Relaxed point defects in MgZn2O3 (P63mc)

Each is one defect in a periodic cell, named by the atoms that it adds and removes. Nearby atoms may have rearranged, and its site needn't be the most stable one. Unless it was free, the lattice is the bulk crystal's, which may come from another functional.

O in place of one Zn atom (Mg18O55Zn35, charge -1, atomic moments summing to 0.9 μB), loosely relaxed in r2SCAN:
108
Lattice="9.7546 0 0 4.8773 8.4478 0 0 0 15.4782" pbc="T T T"
Mg 3.26 1.881 0.029
Mg 6.484 1.884 0.025
Mg 4.872 4.697 0.028
Mg 8.113 4.706 0.024
Mg 11.381 4.709 0.029
Mg 6.502 7.502 0.027
Mg 9.748 7.51 0.012
Mg 12.994 7.501 0.023
O 9.739 1.886 1.831
O 3.255 1.891 1.997
O 6.469 1.893 1.993
O 4.869 4.7 1.996
O 8.097 4.714 1.993
O 11.387 4.705 1.997
O 6.494 7.5 1.995
O 9.746 7.513 1.986
O 12.999 7.495 1.993
Zn 1.583 0.963 2.517
Zn 8.137 0.96 2.507
Zn 9.737 3.733 2.508
Zn 4.862 0.937 2.624
Zn 3.245 3.759 2.622
Zn 6.491 3.759 2.621
Zn 4.87 6.574 2.622
Zn 8.121 6.582 2.626
Zn 11.369 6.576 2.617
O 8.099 0.945 4.502
O 1.609 0.958 4.518
O 9.736 3.78 4.503
O 4.849 0.953 4.603
O 3.24 3.77 4.6
O 6.486 3.77 4.595
O 4.87 6.585 4.601
O 8.107 6.597 4.604
O 11.354 6.591 4.589
Zn 9.723 1.897 5.099
Zn 3.213 1.889 5.202
Zn 6.5 1.882 5.179
Zn 4.866 4.709 5.208
Zn 8.128 4.703 5.176
Zn 11.348 4.706 5.171
Zn 9.738 7.525 5.215
Zn 12.986 7.537 5.172
Zn 6.484 7.556 5.204
O 9.701 1.908 7.042
O 6.471 1.894 7.147
O 8.101 4.711 7.148
O 11.364 4.707 7.142
O 12.993 7.517 7.141
O 3.204 1.886 7.187
O 4.86 4.704 7.187
O 9.737 7.516 7.192
O 6.473 7.55 7.19
Mg 1.532 0.996 7.749
Mg 4.856 0.952 7.747
Mg 8.119 0.96 7.728
Mg 3.224 3.771 7.728
Mg 6.492 3.762 7.735
Mg 9.733 3.752 7.718
Mg 4.854 6.588 7.732
Mg 8.105 6.582 7.746
Mg 11.374 6.581 7.756
O 7.976 0.842 9.631
O 9.771 3.902 9.631
O 2.002 0.743 9.724
O 4.897 0.931 9.722
O 10.448 1.395 9.697
O 3.264 3.755 9.709
O 6.485 3.763 9.714
O 8.143 6.534 9.722
O 11.405 6.545 9.727
O 4.883 6.567 9.712
Zn 6.57 1.881 10.338
Zn 8.166 4.617 10.341
Zn 11.362 4.658 10.346
Zn 9.785 7.487 10.319
Zn 13.016 7.543 10.344
Zn 3.433 1.969 10.438
Zn 4.877 4.7 10.352
Zn 6.522 7.325 10.424
O 6.488 1.884 12.327
O 4.87 4.692 12.336
O 8.113 4.694 12.328
O 11.389 4.696 12.335
O 9.749 7.506 12.318
O 12.999 7.495 12.335
O 3.271 1.885 12.372
O 6.499 7.486 12.363
Zn 1.647 0.923 12.945
Zn 8.106 0.926 12.927
Zn 6.5 3.749 12.948
Zn 9.754 3.777 12.934
Zn 11.373 6.567 12.941
Zn 4.898 0.921 12.96
O 9.756 1.874 12.955
Zn 3.24 3.768 12.97
Zn 4.852 6.566 12.963
Zn 8.144 6.556 12.955
O 4.874 0.939 14.931
O 3.251 3.763 14.944
O 6.49 3.763 14.931
O 4.872 6.567 14.938
O 8.123 6.574 14.928
O 11.373 6.574 14.924
O 1.697 0.9 14.969
O 8.044 0.898 14.964
O 9.749 3.847 14.967
Mg 9.745 1.88 15.198

O in place of one Zn atom (Mg18O55Zn35, charge -3, atomic moments summing to 0.9 μB), relaxed in r2SCAN:
108
Lattice="9.7546 0 0 4.8773 8.4478 0 0 0 15.4782" pbc="T T T"
Mg 6.446 1.887 0.039
Mg 4.829 4.719 0.031
Mg 8.09 4.733 0.042
Mg 9.692 7.543 0.075
O 3.225 1.993 1.814
O 6.387 7.468 1.819
O 9.689 1.913 1.906
O 12.939 7.532 1.948
O 6.402 1.887 1.995
O 4.824 4.72 1.99
O 11.327 4.737 1.951
O 8.068 4.767 1.999
O 9.678 7.55 2.034
Zn 1.529 0.99 2.467
Zn 3.184 3.776 2.616
Zn 6.465 3.769 2.628
Zn 4.816 6.61 2.615
Zn 8.063 0.978 2.668
Zn 9.687 3.78 2.676
Zn 11.312 6.607 2.657
Zn 4.672 0.983 2.772
Zn 7.985 6.714 2.774
O 2.599 0.378 3.874
O 8.061 0.885 4.56
O 3.26 3.732 4.591
O 6.483 3.767 4.605
O 9.774 3.856 4.564
O 4.898 6.578 4.59
O 11.394 6.57 4.629
O 4.96 0.995 4.738
O 8.124 6.471 4.742
Zn 3.105 1.814 5.206
Zn 6.605 1.895 5.228
Zn 8.166 4.596 5.233
Zn 4.869 4.701 5.203
Zn 11.365 4.652 5.199
Zn 9.723 7.528 5.185
Zn 13.038 7.558 5.198
Zn 6.484 7.669 5.207
O 1.24 1.164 5.583
O 6.54 1.88 7.234
O 4.885 4.689 7.204
O 8.144 4.655 7.239
O 11.411 4.686 7.205
O 9.781 7.491 7.213
O 13.025 7.487 7.204
O 3.336 1.896 7.258
O 6.525 7.426 7.26
Mg 1.633 0.935 7.583
Mg 4.917 0.93 7.712
Mg 3.268 3.742 7.749
Mg 6.516 3.746 7.745
Mg 8.153 6.54 7.71
Mg 11.402 6.557 7.715
Mg 8.139 0.916 7.752
O 9.744 1.882 7.827
Mg 9.781 3.755 7.751
Mg 4.894 6.564 7.751
O 1.72 0.892 9.722
O 4.899 0.933 9.716
O 3.266 3.773 9.74
O 6.5 3.755 9.73
O 4.871 6.561 9.743
O 8.145 6.558 9.714
O 11.392 6.568 9.704
O 8.048 0.879 9.778
O 9.77 3.862 9.776
Zn 9.774 1.873 10.003
Zn 3.272 1.876 10.288
Zn 6.498 1.883 10.34
Zn 4.892 4.693 10.329
Zn 8.122 4.699 10.334
Zn 11.403 4.713 10.347
Zn 6.521 7.506 10.288
Zn 9.763 7.506 10.29
Zn 13.003 7.489 10.352
O 9.717 1.897 12.18
O 3.24 1.895 12.308
O 6.468 1.896 12.332
O 4.869 4.692 12.309
O 8.086 4.702 12.327
O 11.355 4.724 12.338
O 6.477 7.505 12.307
O 9.732 7.513 12.283
O 12.965 7.511 12.342
Zn 1.564 0.971 12.81
Zn 4.853 0.929 12.903
Zn 8.128 0.971 12.868
Zn 9.722 3.736 12.866
Zn 3.23 3.776 12.888
Zn 4.845 6.568 12.89
Zn 8.115 6.58 12.904
Zn 6.48 3.759 12.955
Zn 11.332 6.594 12.955
O 1.569 0.97 14.815
O 4.844 0.942 14.872
O 8.076 0.968 14.865
O 3.212 3.808 14.856
O 6.462 3.777 14.931
O 9.704 3.785 14.865
O 4.811 6.577 14.858
O 8.107 6.595 14.874
O 11.313 6.608 14.924
Mg 3.213 1.912 15.374
Mg 9.702 1.906 15.432
Mg 6.451 7.523 15.378
Mg 11.331 4.717 15.473
Mg 12.958 7.538 15.471

Mg in place of one O atom (Mg19O53Zn36, charge +2), relaxed in r2SCAN:
108
Lattice="9.7546 0 0 4.8773 8.4478 0 0 0 15.4782" pbc="T T T"
Mg 3.286 1.856 0.019
Mg 4.902 4.68 0.04
Mg 11.42 4.682 0.05
Mg 6.539 7.489 0.021
Mg 9.801 1.849 0.124
Mg 6.547 1.855 0.054
Mg 8.172 4.666 0.057
Mg 13.037 7.48 0.052
O 3.272 1.857 2
O 6.541 1.863 2.02
O 4.904 4.678 1.997
O 8.162 4.668 2.022
O 11.394 4.674 2.017
O 6.533 7.502 2.001
O 9.78 7.495 1.968
O 13.03 7.507 2.019
O 9.78 1.86 2.084
Zn 4.908 0.918 2.603
Zn 3.278 3.743 2.614
Zn 6.521 3.743 2.632
Zn 4.901 6.553 2.615
Zn 8.163 6.553 2.604
Zn 11.402 6.557 2.615
Zn 1.66 0.918 2.659
Zn 8.147 0.919 2.682
Zn 9.782 3.745 2.68
O 4.898 0.933 4.589
O 3.267 3.778 4.596
O 6.503 3.758 4.619
O 4.866 6.55 4.595
O 8.15 6.561 4.591
O 11.398 6.562 4.597
O 1.627 0.939 4.674
O 8.136 0.937 4.693
O 9.764 3.752 4.69
Zn 3.288 1.905 5.136
Zn 6.5 7.466 5.134
Zn 6.491 1.893 5.206
Zn 9.758 1.879 5.207
Zn 4.885 4.693 5.242
Zn 8.115 4.7 5.204
Zn 11.411 4.706 5.218
Zn 9.779 7.503 5.161
Zn 13.013 7.48 5.217
O 3.277 1.915 7.114
O 6.481 7.462 7.113
O 9.776 7.495 7.147
O 6.472 1.892 7.218
O 4.88 4.689 7.239
O 8.102 4.708 7.215
O 11.38 4.694 7.221
O 13.003 7.506 7.221
O 9.761 1.871 7.354
Mg 1.723 0.879 7.523
Mg 4.843 0.92 7.648
Mg 8.127 6.606 7.647
Mg 8.058 0.921 7.697
Mg 3.251 3.753 7.749
Mg 9.734 3.822 7.701
Mg 4.877 6.569 7.749
Mg 6.499 3.758 7.775
Mg 11.383 6.568 7.758
O 1.767 0.856 9.545
Zn 9.927 1.778 9.528
O 4.741 0.87 9.624
O 8.121 6.725 9.623
O 3.239 3.748 9.739
O 4.874 6.586 9.74
O 11.393 6.563 9.75
O 8.109 1.077 9.788
O 6.591 3.706 9.816
O 9.629 3.705 9.791
Zn 6.218 1.787 10.231
Zn 8.072 4.993 10.24
Zn 3.212 1.888 10.372
Zn 4.863 4.703 10.352
Zn 11.364 4.677 10.378
Zn 6.475 7.538 10.373
Zn 9.777 7.5 10.359
Zn 13.011 7.536 10.377
Mg 8.24 2.75 11.158
O 6.679 1.898 12.225
O 8.196 4.522 12.218
O 3.257 1.839 12.336
O 4.895 4.684 12.323
O 6.539 7.523 12.335
O 9.783 7.491 12.323
O 11.367 4.641 12.352
O 13.044 7.547 12.351
Zn 4.942 0.932 12.943
Zn 1.519 1.001 12.95
Zn 8.165 6.527 12.949
Zn 3.274 3.733 12.964
Zn 6.468 3.777 13.024
Zn 11.417 6.547 12.959
Zn 4.906 6.562 12.963
Zn 8.427 0.929 13.058
Zn 9.913 3.495 13.056
O 1.649 0.924 14.924
O 4.931 0.935 14.898
O 3.285 3.737 14.928
O 6.539 3.737 14.946
O 8.16 6.526 14.901
O 4.91 6.552 14.928
O 11.418 6.551 14.924
O 8.18 0.92 14.979
O 9.797 3.719 14.977
Mg 9.787 7.491 15.476

Mg in place of one O atom (Mg19O53Zn36, charge +4), loosely relaxed in r2SCAN:
108
Lattice="9.7546 0 0 4.8773 8.4478 0 0 0 15.4782" pbc="T T T"
Mg 8.142 4.675 0.007
Mg 11.365 4.674 0.007
Mg 9.755 7.496 0.036
Mg 3.189 1.855 0.053
Mg 6.562 1.854 0.054
Mg 4.876 4.74 0.055
Mg 4.87 8.277 0.847
O 3.258 1.906 2.026
O 6.5 1.906 2.028
O 4.878 4.697 2.023
O 8.117 4.724 1.982
O 11.391 4.724 1.982
O 9.754 7.508 2.013
O 6.345 7.568 2.019
O 13.162 7.569 2.03
Zn 4.877 0.951 2.641
Zn 8.048 6.621 2.565
Zn 11.458 6.621 2.566
Zn 3.254 3.776 2.66
Zn 6.499 3.777 2.661
Zn 2.008 0.756 2.838
Zn 7.746 0.758 2.847
Zn 9.753 4.221 2.805
Zn 4.876 6.444 2.847
O 4.882 0.953 4.616
O 3.251 3.763 4.626
O 6.508 3.764 4.627
O 8.099 6.606 4.555
O 11.415 6.605 4.557
O 1.623 0.953 4.679
O 8.14 0.953 4.686
O 9.755 3.767 4.65
O 4.884 6.58 4.761
Zn 8.097 4.745 5.249
Zn 11.417 4.743 5.248
Zn 9.757 7.499 5.196
Zn 3.274 1.906 5.28
Zn 6.489 1.908 5.281
Zn 9.762 1.891 5.31
Zn 4.88 4.67 5.278
Zn 6.518 7.516 5.341
Zn 13.003 7.511 5.338
O 3.231 1.873 7.239
O 6.523 1.875 7.241
O 4.877 4.702 7.234
O 8.128 4.712 7.205
O 11.38 4.711 7.203
O 9.754 7.498 7.171
O 9.754 1.864 7.298
O 6.506 7.527 7.304
O 13.005 7.526 7.302
Mg 4.878 0.93 7.7
Mg 3.251 3.763 7.73
Mg 6.504 3.765 7.733
Mg 9.755 3.775 7.728
Mg 4.878 6.565 7.808
Mg 8.144 6.578 7.77
Mg 11.367 6.578 7.767
Mg 1.636 0.944 7.87
Mg 8.119 0.943 7.868
O 4.878 0.934 9.663
O 3.263 3.764 9.691
O 6.494 3.766 9.694
O 9.755 3.772 9.715
O 11.369 6.57 9.747
O 4.879 6.568 9.83
O 8.144 6.571 9.752
O 1.632 0.924 9.949
O 8.123 0.924 9.949
Zn 3.353 1.936 10.297
Zn 6.404 1.937 10.295
Zn 9.755 1.955 10.277
Zn 4.878 4.652 10.334
Zn 8.107 4.683 10.267
Zn 11.407 4.682 10.261
Zn 6.533 7.424 10.342
Zn 12.979 7.423 10.342
Zn 9.759 7.544 10.284
O 8.071 4.644 12.247
O 11.431 4.641 12.24
Zn 8.058 0.962 12.35
O 3.31 1.908 12.311
O 6.437 1.908 12.311
O 4.874 4.642 12.324
O 9.751 7.573 12.256
Zn 1.689 0.963 12.356
O 9.75 1.896 12.502
O 6.543 7.49 12.531
O 12.961 7.487 12.527
Zn 9.751 3.926 12.827
Zn 4.876 6.473 12.792
Zn 8.284 6.465 12.822
Zn 11.215 6.46 12.821
Zn 4.873 0.94 13.014
Zn 3.258 3.747 13.005
Zn 6.486 3.744 13.006
Mg 9.753 1.929 14.56
Mg 12.855 7.498 14.646
Mg 6.652 7.497 14.661
O 9.753 3.805 14.815
O 8.235 6.503 14.814
O 11.275 6.503 14.812
O 4.875 6.683 14.907
O 4.876 0.937 14.971
O 3.253 3.751 14.96
O 6.5 3.751 14.961
O 1.468 0.873 15.196
O 8.283 0.871 15.192

Mg in place of one O atom (Mg19O53Zn36, charge +3, atomic moments summing to 0.5 μB), relaxed in r2SCAN:
108
Lattice="9.7546 0 0 4.8773 8.4478 0 0 0 15.4782" pbc="T T T"
Mg 4.893 4.683 0.047
Mg 9.784 7.492 0.002
Mg 3.294 1.869 0.051
Mg 6.527 1.87 0.1
Mg 9.794 1.853 0.097
Mg 8.147 4.675 0.101
Mg 11.426 4.684 0.083
Mg 6.53 7.474 0.052
Mg 13.036 7.472 0.085
O 3.272 1.857 2.014
O 6.536 1.867 2.05
O 4.902 4.677 2
O 11.392 4.674 2.035
O 6.53 7.5 2.016
O 9.772 7.497 1.968
O 13.027 7.508 2.036
O 9.78 1.861 2.061
O 8.155 4.668 2.05
Zn 4.904 0.914 2.627
Zn 3.279 3.745 2.631
Zn 4.897 6.548 2.63
Zn 8.161 6.556 2.628
Zn 11.392 6.561 2.626
Zn 1.655 0.92 2.671
Zn 8.151 0.922 2.694
Zn 6.512 3.748 2.667
Zn 9.779 3.739 2.693
O 4.901 0.936 4.603
O 3.269 3.778 4.604
O 6.507 3.759 4.645
O 4.867 6.551 4.602
O 8.152 6.562 4.606
O 11.399 6.564 4.6
O 1.626 0.94 4.678
O 8.143 0.941 4.701
O 9.764 3.75 4.699
Zn 3.287 1.905 5.138
Zn 6.5 7.467 5.138
Zn 6.496 1.892 5.214
Zn 9.764 1.879 5.216
Zn 4.885 4.695 5.245
Zn 8.119 4.703 5.215
Zn 11.413 4.707 5.216
Zn 9.783 7.504 5.164
Zn 13.014 7.482 5.215
O 3.277 1.911 7.115
O 6.486 7.466 7.115
O 9.78 7.495 7.141
O 6.479 1.887 7.232
O 4.888 4.686 7.235
O 8.109 4.709 7.233
O 11.387 4.694 7.219
O 13.008 7.502 7.219
O 9.764 1.871 7.37
Mg 1.725 0.879 7.529
Mg 4.843 0.915 7.635
Mg 8.133 6.613 7.637
Mg 8.066 0.914 7.684
Mg 3.26 3.752 7.73
Mg 9.745 3.821 7.686
Mg 4.883 6.564 7.729
Mg 11.383 6.569 7.738
Mg 6.501 3.757 7.761
Zn 9.925 1.781 9.519
O 1.759 0.859 9.562
O 4.745 0.86 9.618
O 8.131 6.728 9.62
O 3.253 3.751 9.721
O 4.881 6.571 9.721
O 11.392 6.565 9.731
O 8.121 1.07 9.807
O 6.606 3.694 9.817
O 9.638 3.7 9.809
Zn 6.243 1.773 10.15
Zn 8.089 4.974 10.151
Zn 3.222 1.895 10.321
Zn 4.874 4.697 10.34
Zn 11.383 4.682 10.326
Zn 6.473 7.526 10.325
Zn 9.785 7.496 10.347
Zn 13.021 7.517 10.325
Mg 8.228 2.758 11.156
O 6.661 1.914 12.206
O 8.174 4.534 12.202
O 3.3 1.857 12.299
O 4.887 4.687 12.315
O 11.402 4.668 12.307
O 6.547 7.471 12.301
O 9.782 7.492 12.325
O 13.04 7.502 12.306
Zn 4.946 0.934 12.937
Zn 8.168 6.508 12.94
Zn 1.834 0.815 13.016
Zn 3.276 3.738 12.965
Zn 6.437 3.788 13.033
Zn 11.418 6.549 12.955
Zn 4.903 6.556 12.966
Zn 8.073 0.797 13.09
Zn 9.849 3.872 13.09
O 1.655 0.92 14.921
O 4.929 0.941 14.89
O 3.275 3.738 14.924
O 6.534 3.738 14.949
O 8.154 6.524 14.892
O 11.419 6.548 14.915
O 4.903 6.559 14.925
O 8.158 0.923 14.979
O 9.782 3.736 14.978

Mg in place of one O atom (Mg19O53Zn36, charge +1, atomic moments summing to 0.6 μB), relaxed in r2SCAN:
108
Lattice="9.7546 0 0 4.8773 8.4478 0 0 0 15.4782" pbc="T T T"
Mg 3.287 1.856 0.008
Mg 6.548 1.855 0.045
Mg 4.9 4.681 0.032
Mg 8.171 4.666 0.048
Mg 11.417 4.681 0.041
Mg 6.54 7.488 0.006
Mg 13.035 7.484 0.04
Mg 9.803 1.849 0.119
O 3.274 1.857 1.989
O 6.542 1.864 2.011
O 4.903 4.679 1.991
O 8.161 4.667 2.015
O 11.395 4.673 2.008
O 6.533 7.5 1.989
O 9.78 7.495 1.955
O 13.03 7.507 2.008
O 9.781 1.86 2.078
Zn 1.662 0.917 2.648
Zn 4.909 0.918 2.592
Zn 3.278 3.742 2.607
Zn 6.52 3.743 2.628
Zn 4.9 6.554 2.605
Zn 8.163 6.554 2.593
Zn 11.403 6.557 2.605
Zn 8.147 0.918 2.675
Zn 9.782 3.744 2.675
O 4.899 0.935 4.574
O 3.267 3.778 4.585
O 6.503 3.759 4.61
O 4.865 6.55 4.583
O 8.15 6.561 4.577
O 11.4 6.561 4.583
O 1.627 0.94 4.658
O 8.139 0.937 4.679
O 9.766 3.751 4.677
Zn 3.288 1.905 5.133
Zn 6.5 7.467 5.129
Zn 6.495 1.892 5.207
Zn 9.759 1.879 5.22
Zn 4.885 4.694 5.242
Zn 8.118 4.698 5.204
Zn 11.412 4.706 5.219
Zn 9.782 7.504 5.153
Zn 13.013 7.482 5.217
O 3.279 1.916 7.107
O 6.481 7.463 7.103
O 9.78 7.495 7.133
O 6.475 1.891 7.212
O 4.881 4.689 7.234
O 8.104 4.706 7.208
O 11.381 4.695 7.216
O 13.003 7.506 7.215
O 9.76 1.871 7.349
Mg 1.723 0.88 7.534
Mg 8.129 6.607 7.646
Mg 4.843 0.919 7.653
Mg 8.059 0.92 7.718
Mg 9.736 3.822 7.721
Mg 3.251 3.752 7.762
Mg 6.5 3.757 7.786
Mg 4.878 6.571 7.76
Mg 11.383 6.568 7.769
O 1.774 0.851 9.544
O 4.733 0.863 9.623
Zn 9.934 1.771 9.561
O 8.121 6.738 9.611
O 3.234 3.751 9.747
O 4.869 6.586 9.743
O 8.106 1.077 9.797
O 6.598 3.698 9.821
O 9.625 3.703 9.798
O 11.396 6.561 9.757
Zn 6.209 1.777 10.242
Zn 8.071 5.007 10.25
Zn 3.213 1.888 10.38
Zn 4.87 4.7 10.359
Zn 11.357 4.677 10.396
Zn 6.477 7.533 10.382
Zn 9.774 7.494 10.368
Zn 13.011 7.536 10.397
Mg 8.225 2.763 11.151
O 6.688 1.901 12.245
O 8.199 4.516 12.238
O 4.886 4.686 12.337
O 6.54 7.531 12.35
O 9.785 7.495 12.338
O 3.246 1.836 12.351
O 11.359 4.635 12.378
O 13.044 7.557 12.377
Zn 4.943 0.938 12.935
Zn 1.494 1.006 12.949
Zn 8.164 6.512 12.937
Zn 3.271 3.73 12.96
Zn 6.466 3.782 13.024
Zn 11.416 6.549 12.957
Zn 4.91 6.565 12.958
Zn 8.46 0.95 13.058
Zn 9.906 3.465 13.06
O 1.651 0.925 14.936
O 4.932 0.938 14.901
O 3.283 3.738 14.935
O 8.161 6.525 14.904
O 11.418 6.549 14.93
O 4.907 6.553 14.934
O 8.182 0.923 14.985
O 6.536 3.737 14.956
O 9.796 3.717 14.988
Mg 9.786 7.492 15.46

Zn in place of one O atom (Mg18O53Zn37, charge +2), relaxed in r2SCAN:
108
Lattice="9.7546 0 0 4.8773 8.4478 0 0 0 15.4782" pbc="T T T"
Mg 3.233 1.878 0.019
Mg 4.851 4.692 0.012
Mg 6.475 7.5 0.032
Mg 9.739 7.498 0.01
Zn 10.339 1.606 1.446
O 3.254 1.827 2.017
O 6.565 1.863 1.959
O 8.149 4.622 1.956
O 11.35 4.648 1.975
O 4.861 4.677 1.989
O 6.545 7.461 2.02
O 9.764 7.491 1.991
O 13.035 7.547 1.975
Zn 4.985 0.92 2.606
Zn 8.186 0.971 2.628
Zn 3.239 3.742 2.631
Zn 6.488 3.745 2.61
Zn 9.736 3.704 2.642
Zn 4.867 6.55 2.632
Zn 8.2 6.452 2.618
Zn 11.413 6.554 2.59
Zn 2.177 0.57 3.012
O 4.885 0.931 4.58
O 8.166 0.941 4.585
O 3.249 3.728 4.598
O 6.507 3.738 4.584
O 9.761 3.713 4.594
O 4.886 6.564 4.602
O 8.128 6.552 4.589
O 11.392 6.557 4.568
O 1.693 0.886 4.795
Zn 6.528 1.866 5.213
Zn 4.878 4.678 5.197
Zn 8.134 4.662 5.216
Zn 11.383 4.685 5.206
Zn 9.767 7.493 5.201
Zn 13.009 7.504 5.207
Zn 3.333 1.907 5.324
Zn 9.78 1.854 5.273
Zn 6.502 7.405 5.333
O 6.509 1.861 7.184
O 9.763 1.861 7.248
O 4.871 4.682 7.164
O 8.134 4.679 7.185
O 11.372 4.681 7.18
O 9.75 7.499 7.165
O 13.002 7.506 7.181
O 3.259 1.867 7.272
O 6.504 7.488 7.278
Mg 6.495 3.748 7.719
Mg 3.252 3.764 7.746
Mg 4.857 6.546 7.745
Mg 11.372 6.563 7.716
Mg 1.631 0.924 7.823
Mg 4.894 0.913 7.755
Mg 8.125 0.924 7.77
Mg 9.756 3.75 7.768
Mg 8.15 6.552 7.759
O 4.87 0.915 9.721
O 3.253 3.765 9.711
O 6.48 3.76 9.689
O 4.855 6.548 9.708
O 8.137 6.576 9.724
O 11.355 6.573 9.684
O 8.108 0.93 9.761
O 9.741 3.76 9.76
O 1.598 0.941 9.855
Zn 3.297 1.91 10.292
Zn 6.466 1.9 10.297
Zn 9.691 1.903 10.334
Zn 8.086 4.705 10.299
Zn 11.399 4.714 10.297
Zn 6.485 7.432 10.29
Zn 12.987 7.468 10.298
Zn 4.873 4.688 10.356
Zn 9.757 7.501 10.358
O 3.24 1.898 12.321
O 6.404 1.907 12.28
O 4.849 4.694 12.331
O 8.038 4.726 12.284
O 11.404 4.711 12.28
O 12.98 7.443 12.279
O 6.462 7.474 12.319
O 9.73 7.499 12.344
Zn 1.638 0.906 12.432
O 9.695 1.891 12.454
Zn 7.912 0.833 12.76
Zn 9.72 3.957 12.774
Zn 6.456 3.757 12.947
Zn 4.835 0.922 12.953
Zn 3.239 3.771 12.95
Zn 4.84 6.549 12.955
Zn 8.099 6.577 12.951
Zn 11.353 6.558 12.955
Mg 9.646 1.906 14.45
O 8.046 0.905 14.774
O 9.726 3.795 14.793
O 4.835 0.931 14.931
O 3.225 3.74 14.928
O 6.477 3.749 14.918
O 4.861 6.577 14.93
O 8.097 6.584 14.929
O 11.364 6.56 14.928
O 1.44 1.033 15.245
Mg 6.487 1.87 15.459
Mg 8.108 4.681 15.46
Mg 11.346 4.677 15.469
Mg 12.987 7.519 15.47

Zn in place of one O atom (Mg18O53Zn37, charge +4), relaxed in r2SCAN:
108
Lattice="9.7546 0 0 4.8773 8.4478 0 0 0 15.4782" pbc="T T T"
Zn 9.755 0.286 0.975
O 6.362 7.611 1.875
O 13.141 7.603 1.879
O 3.248 1.895 1.968
O 6.508 1.895 1.97
O 4.877 4.667 1.97
O 8.114 4.727 1.954
O 11.39 4.722 1.955
O 9.753 7.534 1.972
Zn 4.876 0.975 2.611
Zn 3.252 3.763 2.634
Zn 6.498 3.764 2.635
Zn 8.118 6.598 2.575
Zn 11.387 6.596 2.575
Zn 4.874 6.445 2.698
Zn 2.04 0.758 2.847
Zn 7.716 0.757 2.847
Zn 9.75 4.189 2.767
O 8.103 6.61 4.528
O 11.411 6.608 4.527
O 4.88 0.958 4.575
O 3.247 3.763 4.591
O 6.514 3.763 4.592
O 9.755 3.778 4.611
O 4.88 6.587 4.616
O 1.622 0.947 4.655
O 8.137 0.946 4.654
Zn 4.881 4.69 5.24
Zn 9.759 7.519 5.211
Zn 3.285 1.915 5.289
Zn 6.477 1.916 5.289
Zn 9.758 1.909 5.285
Zn 8.097 4.739 5.258
Zn 11.418 4.736 5.255
Zn 6.496 7.495 5.311
Zn 13.019 7.494 5.31
O 3.243 1.876 7.23
O 6.51 1.876 7.23
O 9.754 1.883 7.243
O 4.877 4.701 7.191
O 8.128 4.711 7.203
O 11.379 4.71 7.2
O 6.498 7.52 7.248
O 9.754 7.51 7.164
O 13.01 7.52 7.248
Mg 1.626 0.946 7.836
Mg 4.878 0.932 7.764
Mg 8.129 0.945 7.836
Mg 3.257 3.766 7.759
Mg 6.498 3.766 7.76
Mg 9.755 3.775 7.774
Mg 4.878 6.561 7.8
Mg 8.139 6.587 7.775
Mg 11.371 6.586 7.773
O 4.879 0.935 9.73
O 3.261 3.751 9.72
O 6.492 3.75 9.722
O 8.135 6.588 9.741
O 11.38 6.588 9.738
O 9.754 3.773 9.758
O 4.879 6.554 9.775
O 1.617 0.937 9.852
O 8.141 0.938 9.853
Zn 3.294 1.902 10.323
Zn 6.464 1.901 10.325
Zn 9.758 1.931 10.335
Zn 8.096 4.709 10.289
Zn 11.414 4.71 10.288
Zn 6.505 7.462 10.343
Zn 9.76 7.522 10.336
Zn 13.009 7.463 10.343
Zn 4.878 4.668 10.357
O 3.273 1.878 12.347
O 4.872 4.649 12.34
O 8.061 4.69 12.272
O 11.431 4.689 12.271
O 9.752 7.524 12.318
O 6.478 1.874 12.35
O 13.006 7.449 12.402
O 6.501 7.45 12.403
O 9.754 1.889 12.488
Zn 1.695 0.879 12.568
Zn 8.06 0.878 12.566
Zn 9.745 3.965 12.771
Zn 3.251 3.748 12.948
Zn 6.487 3.744 12.949
Zn 4.877 6.488 12.916
Zn 8.181 6.532 12.884
Zn 11.323 6.532 12.884
Zn 4.872 0.923 12.968
Mg 9.755 1.967 14.476
O 9.753 3.81 14.797
O 3.235 3.722 14.925
O 6.521 3.72 14.926
O 8.205 6.505 14.876
O 11.305 6.504 14.875
O 4.878 6.555 14.94
O 4.878 0.929 14.95
O 1.469 0.895 15.121
O 8.291 0.893 15.129
Mg 6.6 7.386 15.238
Mg 12.91 7.382 15.243
Mg 6.544 1.849 15.472
Mg 3.211 1.851 15.47
Mg 4.878 4.638 15.473
Mg 8.143 4.649 15.451
Mg 11.363 4.647 15.451
Mg 9.755 7.495 15.464
